Relaxed structures: amorphous C64Si31N5 at 2.458 g/cm³

A learned potential made each cell by melting and quenching, and DFT then relaxed it at 0 K.

A cell of the glass, at a fixed density (C65N6Si31), relaxed in r2SCAN+rVV10:
102
Lattice="10.5444 0 0 0 10.5444 0 0 0 10.5444" pbc="T T T"
C 1.139 4.686 0.015
Si 9.025 3.309 0.277
C 8.076 8.182 0.256
N 9.756 1.775 0.482
Si 6.531 1.833 0.903
C 4.952 4.053 0.944
C 9.014 6.108 0.89
Si 3.52 5.273 1.094
Si 3.489 8.497 1.191
Si 1.011 9.794 1.198
C 1.744 4.5 1.251
C 8.533 7.393 1.298
C 5.071 2.816 1.507
C 3.66 10.344 1.604
Si 9.34 1.077 2.011
C 8.677 3.852 1.977
C 8.707 5.208 2.029
C 3.69 6.9 2.128
N 10.019 10.03 2.115
C 2.269 0.338 2.156
C 7.474 1.303 2.485
C 1.426 3.732 2.515
C 4.359 2.282 2.718
C 8.367 7.322 2.785
Si 2.505 2.216 2.858
Si 4.748 0.4 3.051
C 8.266 5.996 3.144
C 6.622 0.314 3.331
Si 10.478 2.668 3.271
Si 7.854 2.973 3.387
C 3.924 6.971 3.467
Si 9.735 9.472 3.726
C 8.677 8.035 3.973
Si 1.943 10.271 3.986
N 6.486 3.699 4.115
Si 4.816 3.332 4.157
Si 1.922 4.508 4.237
N 0.793 8.911 4.189
C 7.191 10.254 4.438
C 3.745 10.142 4.486
Si 3.956 5.461 4.597
C 0.646 5.758 4.58
C 8.205 5.876 4.615
C 8.616 0.022 4.707
C 9.277 3.252 4.656
Si 4.009 8.322 4.778
C 2.411 2.748 4.907
Si 1.125 7.392 4.899
Si 1.002 1.55 5.043
C 8.505 7.215 5.144
Si 9.721 4.99 5.213
Si 6.814 4.886 5.38
C 3.765 2.544 5.617
N 5.405 7.987 5.719
C 2.55 7.858 5.904
C 9.183 2.59 5.985
Si 6.437 9.341 6.016
Si 3.848 0.676 6.052
Si 5.319 6.334 6.337
Si 8.907 0.346 6.406
C 10.264 1.646 6.491
C 6.859 3.523 6.65
C 8.546 7.395 6.634
C 5.473 0.249 6.738
C 8.004 2.656 6.742
C 4.202 3.239 6.901
C 5.687 2.846 7.032
C 6.118 1.397 7.068
C 9.776 5.148 7.072
C 2.676 8.3 7.116
C 7.763 8.513 7.168
C 7.579 1.371 7.334
C 2.694 0.57 7.536
C 9.179 6.361 7.565
C 3.506 4.057 7.826
C 0.239 1.881 7.956
C 1.514 1.052 8.113
Si 0.245 3.9 8.174
C 2.091 4.288 8.266
C 5.267 6.034 8.27
C 3.069 8.671 8.312
C 7.602 8.612 8.566
C 2.999 10.152 8.75
C 4.345 4.878 8.772
N 6.487 5.767 9.003
C 9.107 6.644 9.03
C 1.603 0.08 9.18
Si 7.507 1.293 9.195
Si 4.115 7.351 9.163
C 8.353 7.778 9.444
Si 9.826 0.914 9.53
C 2.117 5.014 9.477
Si 5.957 4.333 9.838
C 3.407 5.618 9.777
C 10.259 4.463 9.968
C 0.605 10.264 10.01
C 7.324 2.951 10.103
C 9.471 5.783 10.106
C 6.183 0.414 10.227
Si 6.611 9.136 10.153
Si 4.357 10.35 10.222
C 4.847 8.508 10.395

A cell of the glass, at a fixed density (C63N4Si31), relaxed in r2SCAN+rVV10:
98
Lattice="10.4379 0 0 0 10.4379 0 0 0 10.4379" pbc="T T T"
C 3.52 2.361 0.191
C 0.032 6.337 0.202
C 2.642 8.337 0.342
Si 4.959 9.819 0.327
Si 8.831 5.432 0.437
C 9.532 8.857 0.382
C 6.82 9.758 0.372
C 8.897 2.615 0.458
C 0.128 7.783 0.51
C 4.072 1.093 0.579
Si 7.819 8.245 0.825
C 2.406 4.612 0.952
C 2.837 3.197 1.171
Si 6.378 2.386 1.546
C 2.778 8.027 1.808
C 3.94 0.668 1.903
Si 7.066 0.224 2.103
C 2.113 5.364 2.129
Si 8.783 3.177 2.159
C 8.412 5.02 2.22
C 4.568 9.742 2.165
Si 6.607 5.969 2.278
C 2.711 2.644 2.5
C 2.18 6.846 2.497
C 7.586 7.583 2.553
Si 0.409 7.797 2.607
C 3.564 8.778 2.704
C 3.325 1.441 2.865
C 6.037 2.858 3.241
C 5.778 9.831 3.192
Si 9.004 6.467 3.282
C 1.975 4.699 3.38
Si 8.932 0.427 3.632
N 8.978 2.217 3.575
C 2.207 3.353 3.604
C 5.599 5.856 3.812
C 2.248 6.861 3.982
Si 6.737 8.343 4.037
C 3.568 8.748 4.116
C 3.431 1.018 4.206
Si 5.577 4.158 4.442
Si 0.21 9.47 4.448
Si 7.484 2.561 4.452
C 1.991 5.587 4.463
Si 4.664 10.181 4.608
C 5.926 6.754 4.822
C 2.812 7.826 4.868
C 2.201 2.873 4.968
C 9 6.384 5.069
C 7.879 0.13 5.213
N 7.222 4.029 5.198
C 2.721 1.549 5.257
C 7.651 9.149 5.633
C 7.302 1.272 5.697
C 2.112 5.196 5.786
Si 9.283 8.01 5.825
C 2.034 3.809 6.018
Si 7.83 5.377 5.961
C 6.112 6.273 6.226
C 2.843 7.62 6.305
C 2.582 0.569 6.404
C 4.975 10.273 6.422
Si 4.995 4.565 6.727
Si 0.857 0.083 6.835
C 3.534 10.078 6.763
C 2.438 6.22 6.868
Si 6.347 9.081 7.061
Si 6.106 1.283 7.156
C 3.245 8.655 7.258
C 6.314 7.235 7.436
C 0.197 1.714 7.494
Si 1.448 3.163 7.621
N 8.194 5.122 7.647
C 9.814 7.573 7.734
C 3.587 5.545 7.779
C 5.426 3.013 8.026
Si 0.745 6.17 7.985
N 0.368 4.468 8.076
C 9.487 2.036 8.179
Si 8.067 6.757 8.316
Si 9.203 3.9 8.379
C 6.719 10.376 8.36
Si 4.815 6.838 8.572
C 3.678 8.303 8.559
Si 0.403 8.972 8.664
Si 3.667 3.049 8.907
C 3.208 4.839 9.047
C 7.239 0.137 9.616
Si 8.865 1.094 9.713
Si 6.453 3.634 9.778
C 1.3 6.343 9.853
C 3.657 8.787 9.943
C 8.422 3.789 10.043
C 9.831 9.911 9.975
C 2.373 5.276 10.074
C 7.695 6.729 10.138
C 1.393 7.905 10.099
Si 5.978 5.894 10.393

A cell of the glass, at a fixed density (C65N6Si31), relaxed in r2SCAN+rVV10:
102
Lattice="10.5444 0 0 0 10.5444 0 0 0 10.5444" pbc="T T T"
Si 4.335 9.786 0.064
C 4.274 1.851 0.419
C 4.68 3.171 0.719
Si 2.503 1.261 0.779
C 9.474 8.904 0.774
Si 7.801 9.653 1.005
C 5.237 5.829 1.164
C 8.765 2.704 1.293
Si 9.336 7.052 1.252
C 5.371 7.204 1.332
Si 1.109 6.973 1.548
Si 0.335 9.811 1.458
Si 0.688 3.949 1.596
C 4.284 3.73 1.96
Si 8.256 1.104 2.1
C 9.47 3.462 2.225
C 4.818 4.996 2.238
C 2.005 2.538 2.286
N 1.272 5.421 2.495
Si 4.16 9.581 2.477
C 9.999 0.509 2.586
C 5.058 7.824 2.611
C 8.282 6.987 2.73
C 3.373 2.965 2.835
Si 6.987 8.24 2.766
C 1.273 8.546 2.751
C 0.371 1.075 3.275
C 2.418 9.373 3.289
N 7.273 1.208 3.531
C 1.467 1.781 3.469
C 5.053 5.503 3.54
C 9.282 3.303 3.673
Si 5.644 0.579 3.762
C 4.979 6.904 3.774
C 0.284 8.51 3.873
C 3.619 2.415 4.08
Si 9.301 7.478 4.137
Si 0.848 5.157 4.191
C 10.46 3.515 4.373
C 6.976 8.879 4.517
C 1.959 9.853 4.542
Si 7.781 2.547 4.586
C 5.42 4.681 4.631
C 2.364 1.786 4.68
C 4.955 2.1 4.686
C 5.96 3.28 4.937
N 10.236 6.217 4.972
C 0.712 9.281 4.97
C 4.834 7.336 5.129
C 5.861 9.683 5.109
C 8.16 8.637 5.19
C 2.585 0.395 5.281
C 4.705 8.717 5.523
N 1.889 4.694 5.563
Si 1.181 3.094 5.713
C 5.241 5.097 5.925
C 4.614 6.374 6.161
C 3.427 0.054 6.328
N 8.369 2.426 6.28
Si 4.854 1.236 6.416
C 8.441 9.386 6.374
C 6.22 10.463 6.369
C 5.849 3.802 6.517
C 3.737 9.103 6.473
Si 9.913 5.984 6.645
Si 10.251 9.805 6.632
C 7.422 10.241 7.005
Si 2.257 5.393 7.14
C 3.555 6.731 7.068
Si 9.698 1.615 7.182
C 4.885 2.882 7.238
Si 7.66 3.805 7.157
C 8.363 5.477 7.18
C 3.056 8.05 7.224
N 0.552 2.694 7.293
C 3.833 3.36 7.847
C 0.744 6.22 7.812
C 2.768 3.978 8.27
C 0.156 9.182 8.461
Si 1.517 7.826 8.558
Si 7.564 0.314 8.842
Si 3.253 0.402 8.872
Si 1.348 3.01 8.893
Si 7.84 5.589 8.94
C 9.302 1.212 9.064
C 7.697 3.655 9.054
C 6.195 6.192 9.512
Si 0.278 0.179 9.593
C 1.778 1.345 9.58
C 6.294 1.531 9.57
C 6.502 2.958 9.647
Si 0.295 5.802 9.603
Si 9.183 8.377 9.566
C 7.381 9.176 9.726
C 9.113 6.521 9.933
Si 9.156 2.906 10.018
Si 5.917 7.956 10.121
C 5.094 1.008 10.186
C 0.289 3.946 10.159
C 1.545 7.018 10.293
C 5.642 3.798 10.405
C 5.694 5.266 10.45
